Relaxed structures from a DFT study of the aqueous cleavage of the Si-N bond of Si(OH)3-N(SiH3)2 (a cluster model of silicon nitride) by HF2⁻ with NH4⁺; 3 further explicit waters, its parts already together

They can include metastable forms and fragments. Learned potentials proposed many of the starting structures.

The reactants' complex (2 F, 20 H, 2 N, 6 O and 3 Si atoms, singlet), relaxed in B3LYP-D4 in a continuum of water:
33
pbc="F F F"
O -0.42 0.084 -1.143
Si 0.496 0.961 -0.111
O -0.26 1.244 1.3
O 1.859 0.039 0.09
N 0.841 2.518 -0.748
Si 0.474 3.963 0.167
Si 1.539 2.695 -2.34
F -0.842 -0.762 2.79
F -0.699 -3.635 0.334
N 1.177 -2.285 1.768
O -2.297 -2.105 1.353
O 0.203 -2.389 -1.767
O -3.02 -0.401 -0.48
H -0.148 -0.85 -1.404
H -0.5 0.481 1.904
H 2.614 0.454 0.536
H -0.978 4.109 0.426
H 1.2 4 1.459
H 0.924 5.108 -0.667
H 0.608 3.394 -3.261
H 2.796 3.481 -2.277
H 1.834 1.346 -2.876
H -1.642 -2.79 0.895
H 1.862 -2.788 2.339
H 0.524 -1.728 2.365
H 1.653 -1.629 1.128
H 0.59 -2.95 1.212
H -2.636 -1.479 0.629
H -1.713 -1.523 1.998
H -0.166 -2.926 -1.012
H -0.271 -2.689 -2.557
H -3.481 -0.791 -1.239
H -2.121 -0.155 -0.812

The products' complex (2 F, 20 H, 2 N, 6 O and 3 Si atoms, singlet), relaxed in B3LYP-D4 in a continuum of water:
33
pbc="F F F"
O -0.164 1.091 -1.151
Si -1.58 0.277 -1.218
O -2.888 1.197 -1.005
O -1.583 -1.008 -0.236
N 1.359 0.429 1.087
Si 3.029 0.81 0.758
Si 0.439 1.071 2.424
F -1.681 -0.193 -2.76
F 0.555 -2.133 0.223
N 1.962 -2.151 -2
O -3.853 1.534 1.447
O -3.043 -0.99 2.103
O 1.746 0.469 -3.077
H 0.417 0.943 -0.35
H -3.238 1.373 -0.083
H 1.607 -2.866 -2.643
H 3.152 2.272 0.542
H 3.942 0.431 1.869
H 3.438 0.076 -0.461
H 1.108 2.318 2.867
H -0.944 1.385 1.991
H 0.371 0.116 3.558
H -0.702 -1.516 -0.051
H 1.134 -0.563 0.871
H 2.945 -2.356 -1.793
H 1.896 -1.21 -2.455
H 1.396 -2.161 -1.1
H -3.619 0.64 1.806
H -3.315 2.158 1.957
H -3.746 -1.654 2.048
H -2.533 -1.085 1.263
H 1.039 0.783 -2.47
H 1.354 0.51 -3.962

An intermediate (2 F, 20 H, 2 N, 6 O and 3 Si atoms, singlet), relaxed in B3LYP-D4 in a continuum of water:
33
pbc="F F F"
O -0.69 0.177 0.756
Si -0.122 -1.374 0.644
O -0.701 -2.609 1.595
O 1.317 -1.601 -0.117
N 0.989 -0.887 2.355
Si 2.587 -0.195 1.913
Si 0.031 0.097 3.51
F -1.129 -1.793 -0.675
F 1.694 -0.473 -2.385
N 0.676 1.742 -1.366
O -0.691 -0.976 -3.312
O -2.912 0.947 -0.564
O -1.714 1.498 -2.965
H -1.528 0.405 0.272
H -1.361 -3.165 1.155
H 1.446 -1.231 -1.042
H 3.09 0.503 3.127
H 2.42 0.809 0.849
H 3.532 -1.273 1.57
H 0.214 1.519 3.16
H 0.592 -0.145 4.862
H -1.386 -0.31 3.495
H -2.173 1.856 -3.74
H 1.295 2.55 -1.253
H -0.127 1.979 -1.974
H 1.191 0.923 -1.801
H 0.311 1.439 -0.448
H -1.039 -1.372 -2.491
H 0.258 -0.798 -3.069
H -3.273 1.758 -0.176
H -2.571 1.214 -1.453
H -1.39 0.591 -3.22
H 1.164 -1.804 2.789

An intermediate (2 F, 20 H, 2 N, 6 O and 3 Si atoms, singlet), relaxed in B3LYP-D4 in a continuum of water:
33
pbc="F F F"
O -0.558 1.278 -0.728
Si 0.914 0.586 -0.249
O 1.535 -0.75 -1.081
O 0.008 -0.515 0.799
N 1.796 1.302 1.088
Si 1.143 1.161 2.695
Si 3.248 2.208 0.777
F 1.743 1.637 -1.379
F -2.619 -2.444 -1.179
N -0.008 -3.066 -1.459
O -2.434 -1.114 0.817
O -2.004 -0.278 -2.688
O -3.075 1.374 0.325
H -0.426 2.052 -1.296
H 2.128 -0.523 -1.812
H 0.512 -1.294 1.073
H 1.872 2.128 3.559
H -0.293 1.524 2.761
H 1.323 -0.18 3.309
H 3.014 3.568 0.227
H 3.96 2.387 2.071
H 4.176 1.483 -0.126
H -2.574 -1.709 -0.059
H -1.032 -2.848 -1.346
H 0.272 -3.77 -0.767
H 0.159 -3.446 -2.397
H 0.568 -2.201 -1.327
H -1.418 -0.885 0.828
H -2.861 -0.213 0.664
H -1.517 0.244 -2.021
H -2.284 -1.083 -2.198
H -3.12 1.914 1.129
H -2.149 1.472 -0.009
